Relaxed structures from a DFT study of these cases:
- cleavage on the (100) plane of TaC (Fm-3m)
- the (100) surface of TaC (Fm-3m); cut between atomic planes 2.23 Å apart, with Ta and C outermost on both sides

They can include metastable forms, forms that only their symmetry keeps from distorting, and reference structures, such as a clean host or a free molecule. Many lattices were held, and may come from another functional. Learned potentials proposed many of the starting structures, and made any amorphous part.

The crystal (TaC), relaxed in r2SCAN with the lattice free:
{"group": "Fm-3m", "cell": {"a": 4.462}, "sites": [["C", "4b", 0, 0, 0.5], ["Ta", "4a", 0, 0, 0]]}

A slab (7 C and 7 Ta atoms), relaxed in r2SCAN with the first 2 atoms held:
14
Lattice="3.1549 0 0 0 3.1549 0 0 0 25.9" pbc="T T F"
C 0 0 12.942
Ta 1.577 1.577 12.942
C 1.577 1.581 6.211
Ta 0 0.004 6.404
C 0 0.003 8.456
Ta 1.577 1.58 8.568
Ta 0 0.002 10.684
C 1.577 1.579 10.747
C 1.577 1.576 15.137
Ta 0 3.153 15.201
Ta 1.577 1.574 17.317
C 0 3.152 17.429
Ta 0 3.151 19.481
C 1.577 1.574 19.674

The crystal (TaC), relaxed in PBEsol with the lattice free:
{"group": "Fm-3m", "cell": {"a": 4.441}, "sites": [["C", "4b", 0, 0, 0.5], ["Ta", "4a", 0, 0, 0]]}

The crystal (TaC), relaxed in RPBE with the lattice free:
{"group": "Fm-3m", "cell": {"a": 4.496}, "sites": [["C", "4b", 0, 0, 0.5], ["Ta", "4a", 0, 0, 0]]}
